Relaxed crystal structures

Zr4ZnO2 (Cmcm), relaxed in r2SCAN:
{"group": "Cmcm", "cell": {"a": 3.479, "b": 11.048, "c": 11.258}, "sites": [["Zr", "4a", 0, 0, 0], ["Zr", "4c", 0, 0.4286, 0.25], ["Zr", "8f", 0, 0.2581, 0.6059], ["Zn", "4c", 0, 0.1146, 0.25], ["O", "8f", 0, 0.3752, 0.062]]}

Zr2Be2In (P4/mbm), no spin, relaxed in r2SCAN:
{"group": "P4/mbm", "cell": {"a": 6.501, "c": 3.958}, "sites": [["Zr", "4h", 0.1672, 0.6672, 0.5], ["Be", "4g", 0.3813, 0.8813, 0], ["In", "2a", 0, 0, 0]]}

Zr2Cu2In (P4/mbm), no spin, relaxed in r2SCAN:
{"group": "P4/mbm", "cell": {"a": 7.117, "c": 3.546}, "sites": [["Zr", "4h", 0.1709, 0.6709, 0.5], ["Cu", "4g", 0.3772, 0.8772, 0], ["In", "2a", 0, 0, 0]]}

ZrIrZn (Cmcm), relaxed in PBEsol:
{"group": "Cmcm", "cell": {"a": 4.194, "b": 9.205, "c": 5.185}, "sites": [["Zr", "4c", 0, 0.2863, 0.25], ["Ir", "4c", 0, 0.5995, 0.25], ["Zn", "4a", 0, 0, 0]]}
